Relaxed structures: Pbam Y4C5(010) on F-43m InP(110)

5 cells of Y4C5(010) on 5 of InP(110), with [10-2] along [1-11]; the film is strained by +4.5% and −2.5% in the plane and −0.3% along its normal. The learned potential PET-MAD placed the film on the substrate, for up to three pairs of terminations. DFT then relaxed up to 6 Å on each side of the interface, with the rest of the substrate held and the rest of the film rigid, and the same atoms of each slab alone.

The interface (50 C, 55 In, 55 P and 40 Y atoms), relaxed in r2SCAN+rVV10:
200
Lattice="-8.3241 5.886 0 -4.162 -11.772 0 0 0 48" pbc="T T F"
P -6.245 -7.537 7.311
P -10.407 -1.651 7.311
P -6.245 -1.651 7.311
P -2.083 -1.651 7.311
P -6.245 4.235 7.311
In -8.327 -6.304 7.972
In -4.165 -6.304 7.972
In -8.327 -0.418 7.972
In -4.165 -0.418 7.972
In -8.327 5.468 7.972
In -6.24 -8.842 9.531
In -10.403 -2.956 9.531
In -6.24 -2.956 9.531
In -2.079 -2.956 9.531
In -6.24 2.93 9.531
P -4.16 -10.306 9.631
P -8.322 -4.42 9.631
P -4.16 -4.42 9.631
P -8.322 1.466 9.631
P -4.16 1.466 9.631
P -6.242 -7.389 11.665
In -8.322 -5.907 11.725
In -4.16 -5.907 11.725
P -10.404 -1.503 11.665
P -6.242 -1.503 11.665
P -2.08 -1.503 11.665
In -8.322 -0.021 11.725
In -4.16 -0.021 11.725
P -6.242 4.383 11.665
In -8.322 5.865 11.725
P -4.162 -10.3 13.771
In -6.243 -8.829 13.771
P -8.324 -4.414 13.771
P -4.162 -4.415 13.771
In -10.405 -2.943 13.771
In -6.243 -2.943 13.771
In -2.081 -2.943 13.771
P -8.324 1.471 13.771
P -4.162 1.471 13.771
In -6.243 2.943 13.771
P -6.243 -7.357 15.852
In -8.324 -5.886 15.852
In -4.162 -5.886 15.852
P -10.405 -1.472 15.852
P -6.243 -1.472 15.852
P -2.081 -1.472 15.852
In -8.324 0 15.852
In -4.162 0 15.852
In 0 0 15.852
P -6.243 4.414 15.852
P -4.162 -10.3 17.933
In -6.243 -8.829 17.933
P -8.324 -4.414 17.933
P -4.162 -4.415 17.933
In -10.405 -2.943 17.933
In -6.243 -2.943 17.933
In -2.081 -2.943 17.933
P -8.324 1.471 17.933
P -4.162 1.471 17.933
In -6.243 2.943 17.933
P -6.243 -7.357 20.014
In -8.324 -5.886 20.014
In -4.162 -5.886 20.014
P -10.405 -1.472 20.014
P -6.243 -1.472 20.014
P -2.081 -1.472 20.014
In -8.324 0 20.014
In -4.162 0 20.014
In 0 0 20.014
P -6.243 4.414 20.014
P -4.162 -10.3 22.096
In -6.243 -8.829 22.096
P -8.324 -4.414 22.096
P -4.162 -4.415 22.096
In -10.405 -2.943 22.096
In -6.243 -2.943 22.096
In -2.081 -2.943 22.096
P -8.324 1.471 22.096
P -4.162 1.471 22.096
In -6.243 2.943 22.096
P -6.262 -1.425 24.113
P -2.087 -1.399 24.145
In -8.372 0.001 24.142
P -6.23 -7.397 24.216
In -12.43 -5.897 24.191
In -8.328 -5.935 24.151
In -4.174 -5.835 24.246
P -10.436 -1.458 24.193
In -4.172 0.03 24.2
P -6.214 4.358 24.185
P -8.401 1.695 26.014
In -6.378 -2.924 26.133
In -6.337 -8.995 26.228
P -8.357 -4.482 26.227
In -6.098 2.791 26.216
P -4.091 -10.257 26.272
P -4.174 -4.266 26.326
In -10.338 -2.853 26.319
In -2.103 -2.675 26.335
P -4.153 1.176 26.474
P -6.855 -1.446 28.126
In -11.832 -5.865 28.209
In -8.811 0.539 28.163
P -10.069 -7.563 28.271
P -6.273 -7.586 28.312
In -4.17 -5.769 28.38
In -8.188 -5.69 28.488
P -10.379 -1.474 28.479
In -4.466 -0.687 28.537
P -1.911 -1.373 28.623
Y -7.978 3.444 30.125
Y -6.298 -3.317 30.232
Y -5.051 -10.137 30.282
Y -7.084 0.093 30.514
C -11.502 -5.724 30.557
C -4.397 -4.816 30.6
Y -5.701 -6.885 30.744
C -4.985 -1.171 30.815
Y -10.175 -3.744 30.892
C -3.846 -8.342 31.02
C -6.109 2.178 30.971
Y -9.18 -7.343 31.118
Y -2.411 -6.243 31.108
Y -3.102 -2.643 31.07
Y -4.05 0.997 31.299
C -7.148 -3.413 32.49
C -9.118 3.563 32.496
C -5.931 -10.505 32.563
C -7.185 -7.045 32.6
C -8.453 0.023 32.561
Y -11.811 -6.01 32.894
Y -4.965 -4.806 33.119
Y -5.689 -1.375 33.155
Y -6.685 2.231 33.208
Y -4.112 -8.43 33.29
C -10.416 -4.019 33.309
C -9.745 -7.399 33.423
C -2.976 -6.304 33.417
C -3.689 -2.803 33.362
C -4.653 0.774 33.488
C -6.301 -6.914 33.613
C -5.481 -10.43 33.822
C -7.046 -3.37 33.82
C -7.93 0.129 33.775
C -8.791 3.698 33.775
Y -8.371 -5.429 34.197
Y -1.682 -4.285 34.234
Y -9.132 -1.961 34.216
Y -7.544 -8.995 34.27
Y -2.512 -0.756 34.291
C -10.556 -4.067 34.639
C -9.852 -7.521 34.741
C -3.086 -6.385 34.739
C -3.929 -2.877 34.681
C -4.813 0.657 34.802
Y -4.859 -10.277 36.135
Y -5.692 -6.745 36.135
Y -6.524 -3.214 36.135
Y -7.357 0.318 36.135
Y -8.189 3.849 36.135
C -6.823 -8.868 36.656
C -7.655 -5.336 36.656
C -8.488 -1.804 36.656
C -1.828 -0.627 36.656
C -9.32 1.727 36.656
Y -8.912 -7.488 37.042
Y -2.253 -6.311 37.042
Y -9.745 -3.956 37.042
Y -3.086 -2.779 37.042
Y -3.918 0.753 37.042
C -4.33 -6.6 38.308
C -11.822 -4.246 38.308
C -5.163 -3.069 38.308
C -5.995 0.463 38.308
C -6.827 3.995 38.308
Y -6.431 -8.771 39.057
Y -7.264 -5.24 39.057
Y -8.096 -1.708 39.057
Y -1.437 -0.531 39.057
Y -8.929 1.823 39.057
C -4.356 -10.214 39.319
C -5.188 -6.682 39.319
C -6.021 -3.15 39.319
C -6.853 0.381 39.319
C -7.685 3.913 39.319
C -8.499 -7.315 39.438
C -9.332 -3.783 39.438
C -2.673 -2.606 39.438
C -10.164 -0.251 39.438
C -3.505 0.926 39.438
Y -3.113 -8.181 40.004
Y -10.605 -5.827 40.004
Y -3.946 -4.649 40.004
Y -4.778 -1.118 40.004
Y -5.61 2.414 40.004
C -8.714 -7.234 40.711
C -9.547 -3.703 40.711
C -2.887 -2.525 40.711
C -10.379 -0.171 40.711
C -3.72 1.006 40.711

The strained slab of Pbam Y4C5(010) alone (50 C and 40 Y atoms), relaxed in r2SCAN+rVV10:
90
Lattice="-8.3241 5.886 0 -4.162 -11.772 0 0 0 24" pbc="T T F"
Y -4.72 -10.379 6.777
Y -5.553 -6.848 6.777
Y -6.385 -3.316 6.777
Y -7.217 0.215 6.777
Y -8.05 3.747 6.777
C -3.677 -8.271 7.213
C -11.169 -5.916 7.213
C -4.509 -4.739 7.213
C -5.342 -1.207 7.213
C -6.174 2.324 7.213
Y -9.157 -7.325 7.569
Y -2.498 -6.148 7.569
Y -9.99 -3.794 7.569
Y -3.33 -2.616 7.569
Y -4.163 0.915 7.569
C -5.625 -10.502 8.993
C -6.458 -6.97 8.993
C -7.29 -3.439 8.993
C -8.123 0.093 8.993
C -8.955 3.625 8.993
Y -4.225 -8.38 9.584
Y -11.716 -6.026 9.584
Y -5.057 -4.848 9.584
Y -5.89 -1.317 9.584
Y -6.722 2.215 9.584
C -9.624 -7.465 9.872
C -2.965 -6.288 9.872
C -10.457 -3.933 9.872
C -3.797 -2.756 9.872
C -4.63 0.775 9.872
C -5.508 -10.426 10.319
C -6.34 -6.894 10.319
C -7.173 -3.363 10.319
C -8.005 0.169 10.319
C -8.838 3.701 10.319
Y -7.54 -8.972 10.714
Y -8.372 -5.44 10.714
Y -1.713 -4.263 10.714
Y -9.204 -1.908 10.714
Y -2.545 -0.731 10.714
C -9.906 -7.557 11.167
C -3.246 -6.38 11.167
C -10.738 -4.026 11.167
C -4.079 -2.848 11.167
C -4.911 0.683 11.167
Y -4.946 -10.257 12.622
Y -5.779 -6.725 12.622
Y -6.611 -3.193 12.622
Y -7.444 0.338 12.622
Y -8.276 3.87 12.622
C -6.91 -8.847 13.142
C -7.742 -5.316 13.142
C -8.575 -1.784 13.142
C -1.915 -0.607 13.142
C -9.407 1.748 13.142
Y -8.999 -7.468 13.528
Y -2.34 -6.29 13.528
Y -9.832 -3.936 13.528
Y -3.172 -2.759 13.528
Y -4.005 0.773 13.528
C -3.585 -10.111 14.794
C -4.417 -6.58 14.794
C -5.25 -3.048 14.794
C -6.082 0.483 14.794
C -6.914 4.015 14.794
Y -6.518 -8.751 15.543
Y -7.351 -5.219 15.543
Y -8.183 -1.688 15.543
Y -1.524 -0.511 15.543
Y -9.015 1.844 15.543
C -4.443 -10.193 15.805
C -5.275 -6.662 15.805
C -6.107 -3.13 15.805
C -6.94 0.401 15.805
C -7.772 3.933 15.805
C -8.586 -7.294 15.925
C -9.419 -3.763 15.925
C -2.76 -2.585 15.925
C -10.251 -0.231 15.925
C -3.592 0.946 15.925
Y -3.2 -8.161 16.49
Y -10.692 -5.806 16.49
Y -4.033 -4.629 16.49
Y -4.865 -1.097 16.49
Y -5.697 2.434 16.49
C -8.801 -7.214 17.197
C -2.142 -6.037 17.197
C -9.634 -3.682 17.197
C -2.974 -2.505 17.197
C -3.807 1.027 17.197

The interface (50 C, 55 In, 55 P and 40 Y atoms), relaxed in r2SCAN+rVV10:
200
Lattice="-8.3241 5.886 0 -4.162 -11.772 0 0 0 48" pbc="T T F"
P -6.245 -7.537 7.406
P -10.407 -1.651 7.406
P -6.245 -1.651 7.406
P -2.083 -1.651 7.406
P -6.245 4.235 7.406
In -8.327 -6.304 8.067
In -4.165 -6.304 8.067
In -8.327 -0.418 8.067
In -4.165 -0.418 8.067
In -8.327 5.468 8.067
In -6.24 -8.842 9.627
In -10.403 -2.956 9.627
In -6.24 -2.956 9.627
In -2.079 -2.956 9.627
In -6.24 2.93 9.627
P -4.16 -10.306 9.726
P -8.322 -4.42 9.726
P -4.16 -4.42 9.726
P -8.322 1.466 9.726
P -4.16 1.466 9.726
P -6.242 -7.389 11.76
In -8.322 -5.907 11.82
In -4.16 -5.907 11.82
P -10.404 -1.503 11.76
P -6.242 -1.503 11.76
P -2.08 -1.503 11.76
In -8.322 -0.021 11.82
In -4.16 -0.021 11.82
P -6.242 4.383 11.76
In -8.322 5.865 11.82
P -4.162 -10.3 13.867
In -6.243 -8.829 13.867
P -8.324 -4.414 13.867
P -4.162 -4.415 13.867
In -10.405 -2.943 13.867
In -6.243 -2.943 13.867
In -2.081 -2.943 13.867
P -8.324 1.471 13.867
P -4.162 1.471 13.867
In -6.243 2.943 13.867
P -6.243 -7.357 15.947
In -8.324 -5.886 15.947
In -4.162 -5.886 15.947
P -10.405 -1.472 15.947
P -6.243 -1.472 15.947
P -2.081 -1.472 15.947
In -8.324 0 15.947
In -4.162 0 15.947
In 0 0 15.947
P -6.243 4.414 15.947
P -4.162 -10.3 18.029
In -6.243 -8.829 18.029
P -8.324 -4.414 18.029
P -4.162 -4.415 18.029
In -10.405 -2.943 18.029
In -6.243 -2.943 18.029
In -2.081 -2.943 18.029
P -8.324 1.471 18.029
P -4.162 1.471 18.029
In -6.243 2.943 18.029
P -6.243 -7.357 20.11
In -8.324 -5.886 20.11
In -4.162 -5.886 20.11
P -10.405 -1.472 20.11
P -6.243 -1.472 20.11
P -2.081 -1.472 20.11
In -8.324 0 20.11
In -4.162 0 20.11
In 0 0 20.11
P -6.243 4.414 20.11
P -4.162 -10.3 22.191
In -6.243 -8.829 22.191
P -8.324 -4.414 22.191
P -4.162 -4.415 22.191
In -10.405 -2.943 22.191
In -6.243 -2.943 22.191
In -2.081 -2.943 22.191
P -8.324 1.471 22.191
P -4.162 1.471 22.191
In -6.243 2.943 22.191
In -4.195 -5.969 24.185
In -8.389 -5.93 24.226
P -10.376 -1.426 24.224
P -6.202 -1.433 24.235
P -6.295 -7.38 24.303
P -2.097 -1.487 24.272
In -8.266 0.048 24.298
In -0.04 0.011 24.288
In -4.146 0.056 24.311
P -6.305 4.386 24.366
P -8.317 -4.208 26.102
In -2.107 -3.123 26.247
P -4.166 -4.585 26.267
In -10.515 -2.874 26.292
In -6.069 -2.944 26.259
P -4.259 -10.235 26.366
P -4.238 1.571 26.391
In -6.335 -8.755 26.468
P -8.254 1.438 26.451
In -6.276 3.098 26.639
In -8.147 -0.499 28.112
In -8.457 -5.414 28.217
P -2.248 -1.62 28.204
In -0.24 -0.097 28.301
P -5.974 -1.74 28.442
P -10.501 -1.577 28.47
In -4.187 0.075 28.454
P -6.298 -7.147 28.611
In -4.146 -5.54 28.629
P -10.446 -7.084 28.755
C -6.443 -7.936 30.183
C -7.559 -4.217 30.155
C -8.813 2.464 30.24
C -1.167 0.572 30.279
C -8.117 -0.563 30.359
Y -9.43 -2.89 30.651
Y -1.902 -5.321 30.76
Y -8.411 -6.615 30.898
Y -2.647 -1.721 30.878
Y -3.456 1.791 31.017
Y -6.118 -2.38 31.343
C -7.164 -4.601 31.357
C -6.256 -7.954 31.526
C -1.241 0.287 31.54
C -8.836 2.731 31.497
C -8.077 -0.908 31.605
C -10.549 -4.839 31.761
Y -4.27 -9.338 31.942
C -3.061 -7.226 31.872
Y -5.102 -5.818 31.881
C -4.028 -3.55 31.894
C -4.749 -0.369 31.91
Y -6.849 1.173 31.862
C -5.515 3.142 31.946
Y -7.505 4.732 31.895
C -2.993 -3.757 32.643
C -9.636 -4.837 32.675
C -10.424 -1.376 32.738
C -3.759 -0.097 32.704
C -8.746 -8.261 32.781
Y -6.676 -8.043 33.909
Y -7.527 -4.544 33.863
Y -8.362 -1.1 33.94
Y -1.692 0.165 33.932
Y -9.237 2.496 33.912
C -4.651 -9.471 34.31
C -5.503 -5.911 34.288
C -6.38 -2.453 34.337
C -7.206 1.094 34.273
C -7.996 4.649 34.285
Y -5.223 -0.344 34.743
Y -3.519 -7.333 34.807
Y -11.012 -5.006 34.802
Y -4.395 -3.793 34.763
Y -6.032 3.199 34.77
C -7.658 -8.195 36.2
C -8.49 -4.663 36.2
C -1.831 -3.486 36.2
C -9.322 -1.132 36.2
C -2.663 0.046 36.2
Y -5.297 -9.596 36.698
Y -6.13 -6.064 36.698
Y -6.962 -2.533 36.698
Y -7.794 0.999 36.698
Y -8.627 4.531 36.698
C -4.082 -7.532 37.15
C -11.574 -5.177 37.15
C -4.915 -4 37.15
C -5.747 -0.469 37.15
C -6.579 3.063 37.15
C -7.368 -8.098 37.5
C -8.201 -4.567 37.5
C -1.541 -3.389 37.5
C -9.033 -1.035 37.5
C -2.374 0.142 37.5
Y -9.466 -6.654 37.839
Y -2.807 -5.477 37.839
Y -10.299 -3.123 37.839
Y -3.639 -1.946 37.839
Y -4.472 1.586 37.839
C -4.213 -7.623 38.48
C -11.704 -5.268 38.48
C -5.045 -4.091 38.48
C -5.877 -0.559 38.48
C -6.71 2.972 38.48
Y -6.821 -7.928 39.795
Y -7.653 -4.396 39.795
Y -8.485 -0.864 39.795
Y -1.826 0.313 39.795
Y -9.318 2.667 39.795
C -8.845 -6.532 40.163
C -2.186 -5.355 40.163
C -9.677 -3 40.163
C -3.018 -1.823 40.163
C -3.851 1.709 40.163
Y -3.236 -7.494 40.66
Y -10.728 -5.139 40.66
Y -4.069 -3.962 40.66
Y -4.901 -0.43 40.66
Y -5.734 3.101 40.66

The strained slab of Pbam Y4C5(010) alone (50 C and 40 Y atoms), relaxed in r2SCAN+rVV10:
90
Lattice="-8.3241 5.886 0 -4.162 -11.772 0 0 0 24" pbc="T T F"
C -6.558 -7.42 6.89
C -7.39 -3.888 6.89
C -8.223 -0.357 6.89
C -1.563 0.82 6.89
C -9.055 3.175 6.89
Y -8.49 -6.237 7.397
Y -1.831 -5.06 7.397
Y -9.322 -2.705 7.397
Y -2.663 -1.528 7.397
Y -3.495 2.003 7.397
C -6.224 -7.89 8.05
C -3.019 -7.154 8.15
C -10.511 -4.8 8.15
C -7.057 -4.359 8.05
C -3.851 -3.623 8.15
C -7.889 -0.827 8.05
C -4.684 -0.091 8.15
C -1.23 0.35 8.05
C -8.722 2.704 8.05
C -5.516 3.44 8.15
Y -4.283 -9.288 8.442
Y -5.116 -5.756 8.442
Y -5.948 -2.224 8.442
Y -6.78 1.307 8.442
Y -7.613 4.839 8.442
C -8.875 -8.216 9.189
C -9.707 -4.684 9.189
C -3.048 -3.507 9.189
C -10.539 -1.152 9.189
C -3.88 0.025 9.189
Y -6.781 -8.022 10.457
Y -7.614 -4.49 10.457
Y -8.446 -0.958 10.457
Y -1.787 0.219 10.457
Y -9.278 2.573 10.457
C -4.73 -9.402 10.829
C -5.562 -5.87 10.828
C -6.394 -2.338 10.828
C -7.227 1.193 10.828
C -8.059 4.725 10.828
Y -3.585 -7.277 11.342
Y -11.076 -4.923 11.342
Y -4.417 -3.746 11.342
Y -5.25 -0.214 11.342
Y -6.082 3.317 11.342
C -7.709 -8.119 12.747
C -8.541 -4.588 12.747
C -1.882 -3.41 12.747
C -9.374 -1.056 12.747
C -2.715 0.121 12.747
Y -5.349 -9.52 13.245
Y -6.181 -5.989 13.245
Y -7.013 -2.457 13.245
Y -7.846 1.075 13.245
Y -8.678 4.606 13.245
C -4.134 -7.456 13.698
C -11.625 -5.102 13.698
C -4.966 -3.925 13.698
C -5.798 -0.393 13.698
C -6.631 3.139 13.698
C -7.42 -8.023 14.047
C -8.252 -4.491 14.047
C -1.593 -3.314 14.047
C -9.084 -0.96 14.047
C -2.425 0.218 14.047
Y -9.518 -6.579 14.386
Y -2.859 -5.401 14.386
Y -10.35 -3.047 14.386
Y -3.691 -1.87 14.386
Y -4.523 1.662 14.386
C -4.264 -7.547 15.027
C -11.756 -5.193 15.027
C -5.097 -4.015 15.027
C -5.929 -0.484 15.027
C -6.761 3.048 15.027
Y -6.872 -7.852 16.343
Y -7.704 -4.32 16.343
Y -8.537 -0.789 16.343
Y -1.877 0.388 16.343
Y -9.369 2.743 16.343
C -8.896 -6.456 16.71
C -2.237 -5.279 16.71
C -9.729 -2.925 16.71
C -3.07 -1.747 16.71
C -3.902 1.784 16.71
Y -3.288 -7.418 17.208
Y -10.78 -5.064 17.208
Y -4.12 -3.886 17.208
Y -4.953 -0.355 17.208
Y -5.785 3.177 17.208
